Relaxed structures from a DFT study of Si on N's site at the I2 stacking fault on (0001) in AlN (P63mc)

They can include metastable forms and reference structures, such as a clean host or a free molecule. Learned potentials proposed many of the starting structures, and made any amorphous part.

A guest at one site (Al120N119Si, charge -1), relaxed in r2SCAN:
240
Lattice="9.3213 -5.3817 0 0 10.7633 0 -1.5536 -0.8969 24.9637" pbc="T T T"
N 4.663 -2.689 1.835
N 7.772 -2.689 1.841
N 0.003 0.002 1.843
N 3.11 0.001 1.841
N 6.217 0.001 1.836
N 1.556 2.693 1.841
N 4.664 2.693 1.835
N 7.77 2.693 1.841
N 0.003 5.382 1.835
N 3.11 5.383 1.836
N 6.217 5.382 1.841
N 1.557 8.075 1.841
Al 6.215 -3.585 2.431
Al 1.557 -0.896 2.439
Al 4.666 -0.897 2.435
Al 7.771 -0.892 2.435
Al 0.003 1.796 2.439
Al 3.112 1.797 2.432
Al 6.214 1.794 2.435
Al 1.556 4.489 2.435
Al 4.661 4.485 2.435
Al 7.77 4.486 2.439
Al 0.003 7.174 2.431
Al 3.113 7.176 2.435
N 6.212 -3.583 4.316
N 1.558 -0.896 4.331
N 4.668 -0.898 4.322
N 7.771 -0.89 4.322
N 0.003 1.797 4.331
N 3.115 1.798 4.317
N 6.212 1.793 4.322
N 1.557 4.492 4.322
N 4.659 4.484 4.322
N 7.769 4.485 4.331
N 0.003 7.171 4.316
N 3.115 7.174 4.322
Al 4.662 -2.689 4.933
Al 7.761 -2.683 4.915
Al 0.003 0.002 4.93
Al 3.12 0.007 4.916
Al 6.217 0.002 4.934
Al 1.566 2.699 4.916
Al 4.665 2.693 4.933
Al 7.77 2.681 4.915
Al 0.003 5.382 4.933
Al 3.11 5.383 4.934
Al 6.207 5.389 4.915
Al 1.557 8.062 4.915
N 4.66 -2.687 6.823
N 7.752 -2.678 6.794
N 0.003 0.002 6.83
N 3.129 0.012 6.794
N 6.217 0.002 6.823
N 1.575 2.704 6.794
N 4.668 2.695 6.823
N 7.771 2.67 6.794
N 0.003 5.379 6.823
N 3.11 5.383 6.823
N 6.198 5.394 6.794
N 1.557 8.052 6.794
Al 6.215 -3.585 7.428
Al 1.595 -0.917 7.365
Al 4.665 -0.894 7.433
Al 7.768 -0.895 7.433
Al 0.003 1.839 7.365
Al 3.112 1.797 7.428
Al 6.218 1.793 7.433
Al 1.559 4.487 7.433
Al 4.662 4.488 7.433
Al 7.733 4.464 7.365
Al 0.003 7.175 7.428
Al 3.109 7.175 7.433
N 1.621 -0.933 9.22
N 0.003 1.87 9.22
N 7.706 4.449 9.22
N 6.217 -3.586 9.323
N 4.668 -0.895 9.323
N 7.768 -0.892 9.323
N 3.11 1.795 9.323
N 6.215 1.792 9.323
N 1.559 4.49 9.323
N 4.659 4.487 9.323
N 0.003 7.177 9.323
N 3.112 7.173 9.323
Al 0.003 0.002 9.601
Al 4.66 -2.687 9.931
Al 7.772 -2.695 9.938
Al 3.105 0.003 9.939
Al 6.217 0.002 9.93
Al 1.555 2.687 9.938
Al 4.667 2.694 9.931
Al 7.775 2.696 9.938
Al 0.003 5.379 9.931
Al 3.11 5.383 9.93
Al 6.223 5.385 9.938
Al 1.553 8.078 9.938
N 4.636 -2.674 11.842
N 7.697 -2.593 11.849
Si 0.003 0.001 11.825
N 3.23 0.018 11.849
N 6.217 0.001 11.836
N 7.724 2.58 11.849
N 4.691 2.708 11.842
N 1.631 2.788 11.849
N 0.003 5.352 11.842
N 3.11 5.383 11.836
N 6.097 5.399 11.849
N 1.603 7.962 11.849
Al 3.079 -1.774 12.45
Al 0.003 3.553 12.45
Al 6.248 3.607 12.449
Al 6.16 -1.752 12.455
Al 7.764 0.829 12.455
Al 4.727 0.927 12.455
Al 3.167 3.63 12.455
Al 1.563 6.211 12.455
Al 4.6 6.309 12.455
Al 7.533 -4.346 12.557
Al 1.794 1.036 12.557
Al 0.003 8.696 12.557
N 3.098 -1.786 14.367
N 6.188 -1.781 14.377
N 4.688 0.918 14.377
N 7.776 0.867 14.377
N 0.003 3.575 14.367
N 3.139 3.6 14.377
N 6.229 3.596 14.367
N 1.551 6.249 14.377
N 4.639 6.3 14.377
N 7.696 -4.44 14.479
N 1.631 0.941 14.479
N 0.003 8.885 14.479
Al 6.164 -3.555 15.027
Al 1.546 -0.889 14.957
Al 4.646 -0.877 14.972
Al 7.763 -0.92 14.971
Al 0.003 1.783 14.957
Al 3.163 1.826 15.027
Al 6.242 1.801 14.971
Al 1.564 4.461 14.972
Al 4.681 4.505 14.971
Al 7.781 4.492 14.957
Al 0.003 7.115 15.027
Al 3.085 7.183 14.971
N 6.189 -3.57 16.913
N 1.557 -0.896 16.874
N 4.657 -0.886 16.876
N 7.766 -0.906 16.876
N 0.003 1.796 16.874
N 3.138 1.811 16.913
N 6.229 1.797 16.876
N 1.561 4.476 16.876
N 4.67 4.495 16.876
N 7.77 4.486 16.874
N 0.003 7.145 16.913
N 3.099 7.178 16.876
Al 7.765 -4.48 17.441
Al 1.562 0.902 17.441
Al 0.003 8.964 17.441
Al 3.103 -1.788 17.457
Al 6.207 -1.783 17.472
Al 4.677 0.902 17.472
Al 7.767 0.885 17.472
Al 0.003 3.581 17.457
Al 3.12 3.599 17.472
Al 6.224 3.593 17.457
Al 1.56 6.266 17.472
Al 4.65 6.284 17.472
N 7.769 -4.482 19.35
N 1.558 0.899 19.35
N 0.003 8.969 19.35
N 3.111 -1.793 19.358
N 6.215 -1.787 19.367
N 4.669 0.898 19.367
N 7.767 0.894 19.367
N 0.003 3.59 19.358
N 3.112 3.595 19.367
N 6.216 3.589 19.358
N 1.56 6.276 19.367
N 4.658 6.279 19.367
Al 6.217 -3.587 19.938
Al 1.554 -0.894 19.933
Al 4.661 -0.895 19.949
Al 7.771 -0.898 19.949
Al 0.003 1.792 19.933
Al 3.11 1.795 19.938
Al 6.219 1.797 19.949
Al 1.556 4.484 19.949
Al 4.666 4.487 19.949
Al 7.773 4.488 19.934
Al 0.003 7.177 19.938
Al 3.108 7.179 19.949
N 6.217 -3.587 21.837
N 1.555 -0.895 21.834
N 4.662 -0.895 21.843
N 7.771 -0.896 21.844
N 0.003 1.794 21.834
N 3.11 1.795 21.837
N 6.218 1.797 21.844
N 1.556 4.485 21.843
N 4.665 4.486 21.844
N 7.771 4.487 21.834
N 0.003 7.177 21.837
N 3.11 7.178 21.844
Al 7.771 -4.484 22.423
Al 3.107 -1.791 22.427
Al 6.216 -1.794 22.426
Al 1.556 0.898 22.423
Al 4.663 0.899 22.426
Al 7.772 0.899 22.428
Al 0.003 3.586 22.427
Al 3.111 3.588 22.426
Al 6.22 3.591 22.428
Al 1.555 6.28 22.426
Al 4.665 6.281 22.428
Al 0.003 8.972 22.423
N 7.771 -4.484 24.319
N 3.109 -1.791 24.32
N 6.217 -1.793 24.32
N 1.556 0.898 24.318
N 4.664 0.899 24.32
N 7.771 0.899 24.321
N 0.003 3.587 24.32
N 3.111 3.589 24.32
N 6.219 3.59 24.322
N 1.555 6.28 24.32
N 4.664 6.28 24.322
N 0.003 8.971 24.319
Al 3.109 -3.586 24.909
Al 6.218 -3.586 24.913
Al -1.55 -0.895 24.914
Al 1.556 -0.895 24.912
Al 4.663 -0.895 24.91
Al 0.003 1.795 24.912
Al 3.11 1.795 24.909
Al 6.217 1.796 24.913
Al -1.551 4.485 24.909
Al 1.556 4.486 24.91
Al 4.664 4.486 24.913
Al 0.003 7.178 24.913

A guest at one site (Al120N119Si, charge -1), relaxed in r2SCAN:
240
Lattice="9.3213 -5.3817 0 0 10.7633 0 -1.5536 -0.8969 24.9637" pbc="T T T"
N 4.661 -2.689 1.858
N 7.77 -2.692 1.858
N 0.001 0 1.858
N 3.108 0.001 1.858
N 6.214 0 1.856
N 1.555 2.691 1.858
N 4.66 2.69 1.855
N 7.767 2.69 1.858
N 0.002 5.381 1.858
N 3.107 5.381 1.856
N 6.214 5.381 1.858
N 1.554 8.074 1.858
Al 6.215 -3.588 2.448
Al 7.768 -0.897 2.447
Al 6.213 1.794 2.448
Al 4.66 4.484 2.448
Al 7.768 4.484 2.449
Al 0 7.176 2.448
Al 3.108 7.176 2.447
Al 1.554 -0.896 2.451
Al 4.662 -0.896 2.45
Al 0.001 1.794 2.451
Al 3.108 1.794 2.451
Al 1.555 4.485 2.45
N 6.215 -3.588 4.339
N 1.554 -0.897 4.343
N 4.663 -0.898 4.343
N 7.768 -0.897 4.338
N 0 1.794 4.343
N 3.108 1.794 4.343
N 6.214 1.794 4.339
N 1.554 4.487 4.343
N 4.66 4.484 4.339
N 7.767 4.484 4.342
N 0 7.176 4.339
N 3.108 7.176 4.338
Al 4.662 -2.694 4.937
Al 7.766 -2.689 4.937
Al -0.001 -0.001 4.936
Al 3.109 -0.001 4.937
Al 6.218 0.001 4.937
Al 1.554 2.693 4.937
Al 4.664 2.692 4.938
Al 7.768 2.688 4.937
Al -0.002 5.384 4.937
Al 3.11 5.384 4.937
Al 6.212 5.383 4.937
Al 1.554 8.07 4.937
N 4.663 -2.697 6.825
N 7.764 -2.688 6.826
N -0.004 -0.002 6.826
N 3.112 -0.002 6.826
N 6.221 0.002 6.825
N 1.554 2.696 6.826
N 4.665 2.693 6.827
N 7.767 2.685 6.825
N -0.004 5.386 6.825
N 3.112 5.386 6.825
N 6.208 5.383 6.825
N 1.554 8.068 6.826
Al 6.215 -3.59 7.436
Al 1.554 -0.902 7.418
Al 4.673 -0.904 7.415
Al 7.77 -0.896 7.437
Al -0.004 1.796 7.418
Al 3.112 1.796 7.418
Al 6.214 1.792 7.437
Al 1.554 4.499 7.415
Al 4.659 4.485 7.437
Al 7.756 4.478 7.415
Al -0.001 7.177 7.436
Al 3.109 7.177 7.437
N 6.22 -3.594 9.328
N 1.554 -0.9 9.301
N 4.688 -0.913 9.293
N 7.776 -0.899 9.328
N -0.002 1.795 9.301
N 3.11 1.795 9.301
N 6.21 1.788 9.329
N 1.554 4.516 9.293
N 4.654 4.483 9.329
N 7.741 4.469 9.292
N -0.002 7.183 9.328
N 3.11 7.183 9.328
Al 4.669 -2.691 9.935
Al 7.774 -2.694 9.938
Al -0.029 -0.017 9.865
Al 3.138 -0.017 9.865
Al 6.219 -0.006 9.935
Al 1.554 2.725 9.865
Al 4.655 2.688 9.938
Al 7.761 2.691 9.935
Al 0.004 5.389 9.935
Al 3.104 5.388 9.935
Al 6.211 5.375 9.935
Al 1.554 8.079 9.938
N -0.054 -0.032 11.733
N 3.162 -0.032 11.733
N 1.554 2.754 11.733
N 4.668 -2.692 11.836
N 7.771 -2.693 11.844
N 6.22 -0.006 11.836
N 4.658 2.689 11.845
N 7.761 2.69 11.836
N 0.003 5.389 11.836
N 3.105 5.389 11.836
N 6.21 5.376 11.836
N 1.554 8.076 11.844
Al 1.554 0.897 12.166
Al 7.774 -4.487 12.46
Al 3.107 -1.788 12.46
Al 6.215 -1.794 12.463
Al 4.656 0.894 12.46
Al 7.768 0.897 12.451
Al 0.006 3.584 12.46
Al 3.102 3.584 12.46
Al 6.214 3.587 12.463
Al 1.554 6.279 12.463
Al 4.661 6.279 12.451
Al 0.001 8.976 12.46
N 7.646 -4.476 14.371
N 3.161 -1.904 14.371
N 6.193 -1.781 14.377
Si 1.554 0.897 14.377
N 4.783 0.906 14.371
N 7.768 0.897 14.354
N 6.237 3.6 14.377
N -0.068 3.689 14.371
N 3.176 3.689 14.371
N 1.554 6.253 14.377
N 4.661 6.279 14.354
N -0.053 8.859 14.371
Al 6.149 -3.567 14.981
Al 4.633 -0.881 14.985
Al 7.717 -0.851 14.981
Al 6.28 1.815 14.981
Al 1.554 4.452 14.985
Al 4.712 4.531 14.981
Al 7.796 4.501 14.985
Al -0.014 7.109 14.981
Al 3.122 7.109 14.981
Al 1.554 -1.188 15.064
Al -0.252 1.94 15.064
Al 3.36 1.94 15.064
N 6.192 -3.579 16.889
N 4.653 -0.892 16.894
N 7.749 -0.881 16.889
N 6.238 1.803 16.889
N 1.554 4.476 16.894
N 4.68 4.501 16.889
N 7.776 4.489 16.894
N -0.004 7.151 16.889
N 3.112 7.151 16.889
N 1.554 -1.001 16.964
N -0.09 1.846 16.964
N 3.198 1.846 16.964
Al 1.554 0.897 17.283
Al 7.736 -4.485 17.506
Al 3.124 -1.822 17.505
Al 6.208 -1.79 17.477
Al 4.694 0.896 17.506
Al 7.768 0.897 17.49
Al -0.015 3.616 17.505
Al 3.123 3.616 17.506
Al 6.221 3.592 17.477
Al 1.554 6.271 17.477
Al 4.661 6.279 17.49
Al -0.016 8.942 17.506
N 1.554 0.897 19.298
N 7.75 -4.494 19.397
N 3.124 -1.805 19.398
N 6.218 -1.796 19.38
N 4.679 0.888 19.398
N 7.768 0.897 19.388
N -0.001 3.608 19.398
N 3.109 3.608 19.398
N 6.211 3.586 19.38
N 1.554 6.283 19.38
N 4.661 6.279 19.388
N -0.016 8.959 19.397
Al 1.554 -0.883 19.917
Al 0.012 1.787 19.917
Al 3.096 1.787 19.917
Al 6.211 -3.586 19.974
Al 4.668 -0.901 19.974
Al 7.765 -0.895 19.974
Al 6.218 1.796 19.974
Al 1.554 4.493 19.974
Al 4.665 4.486 19.974
Al 7.761 4.481 19.974
Al 0.001 7.172 19.974
Al 3.107 7.172 19.974
N 1.554 -0.894 21.836
N 0.003 1.792 21.836
N 3.105 1.792 21.837
N 6.212 -3.585 21.869
N 4.664 -0.898 21.869
N 7.765 -0.896 21.869
N 6.217 1.797 21.869
N 1.554 4.488 21.869
N 4.665 4.486 21.869
N 7.766 4.483 21.869
N 0.002 7.172 21.869
N 3.106 7.172 21.869
Al 7.774 -4.482 22.436
Al 3.102 -1.791 22.436
Al 1.554 0.897 22.427
Al 4.656 0.9 22.436
Al 0.001 3.582 22.436
Al 3.107 3.582 22.436
Al 0.006 8.973 22.436
Al 6.214 -1.793 22.454
Al 7.768 0.897 22.452
Al 6.216 3.589 22.454
Al 1.554 6.277 22.454
Al 4.661 6.279 22.452
N 7.771 -4.483 24.337
N 3.105 -1.793 24.336
N 6.214 -1.794 24.347
N 1.554 0.897 24.33
N 4.659 0.899 24.336
N 7.768 0.897 24.346
N 0 3.585 24.336
N 3.108 3.585 24.336
N 6.215 3.588 24.347
N 1.554 6.278 24.347
N 4.661 6.279 24.346
N 0.003 8.971 24.337
Al 3.107 -3.585 24.928
Al 6.217 -3.589 24.929
Al -1.551 -0.896 24.926
Al 1.554 -0.895 24.925
Al 4.659 -0.896 24.925
Al 0.002 1.793 24.925
Al 3.106 1.793 24.924
Al 6.213 1.793 24.928
Al -1.551 4.483 24.928
Al 1.554 4.482 24.925
Al 4.659 4.483 24.928
Al 0.001 7.178 24.929

A guest at one site (Al120N119Si, charge -1), relaxed in r2SCAN:
240
Lattice="9.3213 -5.3817 0 0 10.7633 0 -1.5536 -0.8969 24.9637" pbc="T T T"
N 4.661 -2.703 1.83
N 7.763 -2.693 1.83
N -0.004 -0.008 1.822
N 3.108 -0.009 1.836
N 6.219 -0.008 1.822
N 1.551 2.687 1.836
N 4.664 2.687 1.836
N 7.774 2.689 1.83
N -0.005 5.379 1.83
N 3.108 5.381 1.822
N 6.221 5.379 1.83
N 1.555 8.06 1.83
Al 6.215 -3.593 2.441
Al 1.544 -0.91 2.422
Al 4.671 -0.91 2.422
Al 7.768 -0.902 2.441
Al -0.011 1.783 2.422
Al 3.108 1.788 2.429
Al 6.226 1.783 2.422
Al 1.553 4.491 2.422
Al 4.662 4.491 2.422
Al 7.769 4.479 2.441
Al 0.001 7.17 2.441
Al 3.108 7.169 2.441
N 6.215 -3.593 4.329
N 1.535 -0.916 4.299
N 4.68 -0.916 4.299
N 7.767 -0.902 4.331
N -0.02 1.778 4.299
N 3.108 1.788 4.321
N 6.236 1.778 4.299
N 1.552 4.502 4.299
N 4.663 4.502 4.299
N 7.769 4.48 4.331
N 0.001 7.17 4.329
N 3.108 7.169 4.331
Al 4.662 -2.7 4.939
Al 7.765 -2.696 4.939
Al 0.004 -0.003 4.939
Al 3.108 -0.045 4.862
Al 6.211 -0.003 4.939
Al 1.52 2.705 4.862
Al 4.696 2.705 4.862
Al 7.771 2.686 4.939
Al -0.002 5.378 4.939
Al 3.108 5.372 4.939
Al 6.217 5.378 4.939
Al 1.553 8.064 4.939
N 3.108 -0.074 6.711
N 1.494 2.72 6.711
N 4.721 2.72 6.711
N 4.658 -2.709 6.827
N 7.758 -2.688 6.827
N 0.019 0.005 6.839
N 6.196 0.005 6.839
N 7.778 2.694 6.827
N -0.012 5.38 6.827
N 3.108 5.354 6.839
N 6.227 5.38 6.827
N 1.557 8.054 6.827
Al 3.108 1.788 7.12
Al 6.215 -3.593 7.435
Al 1.577 -0.907 7.442
Al 4.638 -0.907 7.442
Al 7.753 -0.894 7.437
Al 0.009 1.811 7.442
Al 6.207 1.811 7.442
Al 1.539 4.461 7.441
Al 4.676 4.461 7.442
Al 7.784 4.488 7.437
Al 0.001 7.17 7.435
Al 3.108 7.152 7.437
N 6.215 -3.593 9.331
N 1.526 -1.02 9.341
N 4.689 -1.02 9.341
N 7.727 -0.879 9.337
N -0.116 1.823 9.341
N 6.331 1.823 9.341
N 7.809 4.503 9.337
N 1.466 4.562 9.341
N 4.749 4.562 9.341
N 3.108 7.123 9.337
N 0.001 7.17 9.331
Si 3.108 1.788 9.35
Al 4.662 -2.772 9.938
Al 7.702 -2.66 9.938
Al 0.051 0.024 9.921
Al 6.164 0.024 9.921
Al 7.835 2.722 9.938
Al 3.108 5.318 9.921
Al -0.064 5.415 9.938
Al 6.28 5.415 9.938
Al 1.553 7.991 9.938
Al 3.108 -0.28 10.069
Al 1.316 2.823 10.069
Al 4.899 2.823 10.069
N 0.02 0.005 11.844
N 6.196 0.005 11.844
N 3.108 5.354 11.844
N 4.655 -2.73 11.862
N 7.742 -2.674 11.862
N 7.794 2.708 11.862
N -0.032 5.387 11.862
N 6.247 5.387 11.862
N 1.561 8.033 11.862
N 3.108 -0.096 11.979
N 1.476 2.73 11.979
N 4.739 2.73 11.979
Al 7.791 -4.471 12.452
Al 3.108 -1.866 12.521
Al 6.187 -1.79 12.452
Al 1.565 0.898 12.454
Al 4.65 0.898 12.454
Al 7.746 0.91 12.452
Al -0.057 3.615 12.521
Al 3.108 3.569 12.454
Al 6.272 3.615 12.521
Al 1.549 6.244 12.452
Al 4.666 6.244 12.452
Al 0.028 8.974 12.452
N 7.778 -4.482 14.37
N 3.108 -1.833 14.418
N 6.202 -1.795 14.37
N 1.555 0.892 14.387
N 4.661 0.892 14.387
N 7.758 0.9 14.37
N -0.028 3.599 14.418
N 3.108 3.581 14.387
N 6.244 3.599 14.418
N 1.552 6.26 14.37
N 4.663 6.26 14.37
N 0.013 8.968 14.37
Al 6.215 -3.593 14.962
Al 1.562 -0.901 14.976
Al 4.653 -0.902 14.976
Al 7.745 -0.889 14.985
Al 0.005 1.795 14.976
Al 3.108 1.788 14.975
Al 6.21 1.795 14.976
Al 1.551 4.472 14.976
Al 4.664 4.472 14.976
Al 7.792 4.493 14.985
Al 3.108 7.143 14.985
Al 0.001 7.17 14.962
N 6.215 -3.593 16.864
N 1.555 -0.903 16.874
N 4.66 -0.903 16.874
N 7.758 -0.897 16.879
N 0.001 1.79 16.874
N 3.107 1.788 16.875
N 6.215 1.79 16.874
N 1.553 4.478 16.874
N 4.663 4.478 16.874
N 7.779 4.485 16.879
N 0.001 7.17 16.864
N 3.108 7.158 16.879
Al 7.77 -4.486 17.457
Al 3.108 -1.804 17.451
Al 6.21 -1.8 17.457
Al 1.554 0.891 17.455
Al 4.661 0.891 17.455
Al 7.767 0.896 17.457
Al -0.004 3.585 17.451
Al 3.108 3.582 17.455
Al 6.219 3.585 17.451
Al 1.551 6.269 17.457
Al 4.664 6.27 17.457
Al 0.005 8.963 17.457
N 3.107 -1.801 19.348
N -0.001 3.583 19.348
N 6.217 3.583 19.348
N 7.768 -4.488 19.352
N 6.213 -1.801 19.352
N 1.554 0.891 19.351
N 4.661 0.891 19.351
N 7.769 0.893 19.351
N 3.107 3.582 19.351
N 1.552 6.273 19.352
N 4.663 6.273 19.351
N 0.002 8.963 19.352
Al 6.215 -3.594 19.94
Al 1.555 -0.903 19.937
Al 4.66 -0.903 19.937
Al 7.768 -0.902 19.935
Al 0.001 1.789 19.937
Al 3.107 1.788 19.937
Al 6.214 1.789 19.936
Al 1.553 4.478 19.937
Al 4.662 4.478 19.936
Al 7.769 4.48 19.936
Al 0 7.17 19.94
Al 3.108 7.169 19.935
N 6.215 -3.594 21.83
N 1.554 -0.902 21.831
N 4.66 -0.902 21.83
N 7.768 -0.902 21.828
N 0.001 1.789 21.831
N 3.107 1.788 21.831
N 6.214 1.788 21.828
N 1.554 4.478 21.83
N 4.661 4.479 21.828
N 7.769 4.48 21.83
N 0 7.17 21.83
N 3.108 7.17 21.828
Al 7.768 -4.49 22.422
Al 3.107 -1.8 22.422
Al 6.215 -1.799 22.419
Al 1.554 0.891 22.423
Al 4.661 0.892 22.421
Al 7.768 0.891 22.42
Al 0 3.582 22.422
Al 3.108 3.582 22.421
Al 6.215 3.582 22.419
Al 1.554 6.273 22.419
Al 4.661 6.273 22.42
Al 0.001 8.964 22.422
N 7.768 -4.489 24.312
N 3.107 -1.801 24.312
N 6.215 -1.8 24.307
N 1.554 0.891 24.315
N 4.662 0.892 24.312
N 7.768 0.891 24.308
N -0.001 3.583 24.312
N 3.109 3.582 24.312
N 6.214 3.582 24.306
N 1.554 6.274 24.307
N 4.661 6.273 24.308
N 0.001 8.963 24.312
Al 6.212 -3.591 24.907
Al 1.554 -0.904 24.909
Al 4.664 -0.904 24.903
Al 7.765 -0.901 24.907
Al -0.001 1.789 24.909
Al 3.109 1.789 24.909
Al 6.217 1.79 24.907
Al 1.554 4.482 24.903
Al 4.664 4.48 24.907
Al 7.766 4.478 24.903
Al 0.001 7.166 24.907
Al 3.107 7.166 24.907

A guest at one site (Al120N119Si, charge -1), relaxed in r2SCAN:
240
Lattice="9.3213 -5.3817 0 0 10.7633 0 -1.5536 -0.8969 24.9637" pbc="T T T"
N 4.662 -2.69 1.876
N 7.769 -2.691 1.875
N 0.001 0 1.876
N 3.108 0.003 1.866
N 6.216 0.003 1.865
N 1.556 2.69 1.866
N 4.662 2.691 1.859
N 7.767 2.69 1.865
N 0.001 5.382 1.876
N 3.11 5.381 1.865
N 6.213 5.381 1.865
N 1.555 8.073 1.875
Al 6.215 -3.59 2.457
Al 1.556 -0.896 2.458
Al 4.662 -0.894 2.454
Al 7.767 -0.896 2.458
Al 0.003 1.795 2.458
Al 3.11 1.795 2.453
Al 6.214 1.795 2.453
Al 1.557 4.484 2.454
Al 4.662 4.483 2.453
Al 7.766 4.483 2.454
Al -0.001 7.177 2.457
Al 3.108 7.174 2.458
N 6.215 -3.589 4.349
N 4.662 -0.896 4.349
N 3.109 1.795 4.348
N 6.215 1.794 4.348
N 1.556 4.485 4.349
N 4.662 4.485 4.348
N 7.767 4.484 4.348
N 0 7.177 4.349
N 1.555 -0.896 4.351
N 7.768 -0.897 4.351
N 0.001 1.794 4.351
N 3.108 7.176 4.351
Al 4.663 -2.691 4.94
Al 7.768 -2.691 4.941
Al 0 -0.001 4.941
Al 3.109 0 4.94
Al 6.216 0 4.942
Al 1.555 2.692 4.94
Al 4.663 2.692 4.94
Al 7.769 2.691 4.941
Al 0.001 5.383 4.94
Al 3.109 5.382 4.942
Al 6.215 5.382 4.941
Al 1.554 8.072 4.941
N 4.664 -2.691 6.831
N 7.767 -2.692 6.832
N -0.002 -0.002 6.832
N 3.108 -0.001 6.831
N 6.218 -0.001 6.833
N 1.553 2.692 6.831
N 4.663 2.692 6.83
N 7.77 2.69 6.832
N 0.002 5.384 6.831
N 3.108 5.385 6.833
N 6.215 5.384 6.832
N 1.552 8.072 6.832
Al 6.215 -3.587 7.436
Al 1.553 -0.898 7.425
Al 4.664 -0.898 7.426
Al 7.774 -0.899 7.428
Al -0.001 1.793 7.425
Al 3.108 1.794 7.421
Al 6.218 1.793 7.426
Al 1.554 4.488 7.426
Al 4.662 4.488 7.426
Al 7.764 4.482 7.429
Al 0.001 7.176 7.436
Al 3.108 7.182 7.428
N 6.215 -3.588 9.33
N 1.55 -0.897 9.312
N 4.667 -0.897 9.313
N 7.782 -0.904 9.316
N -0.002 1.79 9.312
N 3.108 1.794 9.306
N 6.218 1.79 9.313
N 1.557 4.49 9.313
N 4.66 4.49 9.313
N 7.756 4.478 9.316
N 0.001 7.176 9.33
N 3.108 7.191 9.316
Al 4.662 -2.685 9.931
Al 7.774 -2.694 9.931
Al -0.012 -0.007 9.904
Al 3.108 -0.002 9.901
Al 6.229 -0.007 9.904
Al 1.552 2.692 9.901
Al 4.664 2.692 9.901
Al 7.764 2.688 9.931
Al 0.006 5.38 9.931
Al 3.108 5.398 9.904
Al 6.21 5.38 9.931
Al 1.554 8.079 9.931
N 4.663 -2.679 11.835
N 7.778 -2.697 11.834
N -0.027 -0.016 11.791
N 3.108 -0.001 11.793
N 6.243 -0.016 11.791
N 1.554 2.692 11.793
N 4.663 2.692 11.793
N 7.76 2.684 11.835
N 0.012 5.378 11.835
N 3.108 5.414 11.791
N 6.205 5.378 11.835
N 1.553 8.084 11.834
Al 7.764 -4.494 12.448
Al 6.226 -1.793 12.448
Al 1.526 0.881 12.37
Al 4.69 0.881 12.37
Al 7.774 0.888 12.448
Al 3.108 3.621 12.37
Al 1.56 6.288 12.448
Al 4.656 6.288 12.448
Al -0.01 8.97 12.448
Al 3.108 -1.779 12.454
Al 0.014 3.581 12.454
Al 6.203 3.581 12.454
N 1.502 0.867 14.231
N 4.715 0.867 14.231
N 3.108 3.649 14.231
N 7.76 -4.498 14.349
N 6.232 -1.795 14.349
N 7.778 0.884 14.349
N 1.562 6.294 14.349
N 4.655 6.294 14.349
N -0.015 8.969 14.349
N 3.108 -1.771 14.365
N 0.02 3.577 14.365
N 6.196 3.577 14.365
Al 3.108 1.794 14.682
Al 6.215 -3.587 14.962
Al 1.541 -0.879 14.969
Al 4.676 -0.879 14.969
Al 7.787 -0.907 14.976
Al 0.009 1.773 14.969
Al 6.208 1.773 14.969
Al 1.577 4.489 14.969
Al 4.64 4.489 14.969
Al 7.751 4.475 14.976
Al 0.001 7.176 14.962
Al 3.108 7.197 14.976
N 6.215 -3.587 16.855
N 1.471 -0.984 16.87
N 4.745 -0.984 16.87
N 7.805 -0.918 16.878
N -0.116 1.766 16.87
Si 3.108 1.794 16.899
N 6.333 1.766 16.87
N 7.733 4.464 16.878
N 1.521 4.601 16.87
N 4.696 4.601 16.87
N 0.001 7.176 16.855
N 3.108 7.218 16.878
Al 7.701 -4.513 17.472
Al 6.275 -1.838 17.472
Al 3.108 -1.739 17.465
Al 7.837 0.868 17.472
Al 0.048 3.561 17.465
Al 6.169 3.561 17.465
Al 1.546 6.353 17.472
Al 4.671 6.353 17.472
Al -0.058 8.925 17.472
Al 1.306 0.754 17.582
Al 4.911 0.754 17.582
Al 3.108 3.876 17.582
N 7.745 -4.494 19.381
N 3.108 -1.78 19.38
N 6.236 -1.809 19.381
N 7.793 0.888 19.381
N 0.013 3.581 19.38
N 6.204 3.581 19.38
N 1.551 6.304 19.381
N 4.665 6.304 19.381
N -0.019 8.954 19.381
N 1.464 0.845 19.474
N 4.753 0.845 19.474
N 3.108 3.693 19.474
Al 3.108 1.794 19.794
Al 6.215 -3.587 19.981
Al 1.538 -0.928 20.003
Al 4.678 -0.928 20.003
Al 7.779 -0.902 19.967
Al -0.035 1.796 20.003
Al 6.251 1.796 20.003
Al 1.535 4.515 20.003
Al 4.681 4.515 20.003
Al 7.759 4.479 19.967
Al 0.001 7.176 19.981
Al 3.108 7.187 19.967
N 3.108 1.794 21.799
N 6.215 -3.587 21.88
N 1.554 -0.919 21.893
N 4.663 -0.919 21.893
N 7.767 -0.895 21.871
N -0.018 1.804 21.893
N 6.235 1.804 21.893
N 1.536 4.497 21.893
N 4.68 4.497 21.893
N 7.772 4.487 21.871
N 0.001 7.176 21.88
N 3.108 7.173 21.871
Al 1.565 0.903 22.412
Al 4.652 0.903 22.412
Al 3.108 3.576 22.412
Al 7.765 -4.487 22.467
Al 3.108 -1.802 22.47
Al 6.22 -1.796 22.467
Al 7.774 0.894 22.467
Al -0.006 3.593 22.47
Al 6.223 3.593 22.47
Al 1.555 6.284 22.467
Al 4.662 6.284 22.467
Al -0.004 8.967 22.467
N 1.557 0.899 24.331
N 4.66 0.899 24.33
N 3.108 3.585 24.33
N 7.766 -4.488 24.362
N 3.108 -1.796 24.363
N 6.22 -1.795 24.361
N 7.772 0.894 24.362
N -0.001 3.59 24.363
N 6.218 3.59 24.363
N 1.556 6.283 24.361
N 4.661 6.283 24.362
N -0.003 8.969 24.362
Al 3.108 -3.586 24.948
Al 6.215 -3.587 24.945
Al 1.554 -0.891 24.93
Al 4.662 -0.891 24.929
Al 0.006 1.791 24.93
Al 3.108 1.794 24.92
Al 6.211 1.791 24.929
Al -1.551 4.484 24.948
Al 1.56 4.483 24.929
Al 4.657 4.482 24.929
Al 7.768 4.484 24.948
Al 0.001 7.176 24.945
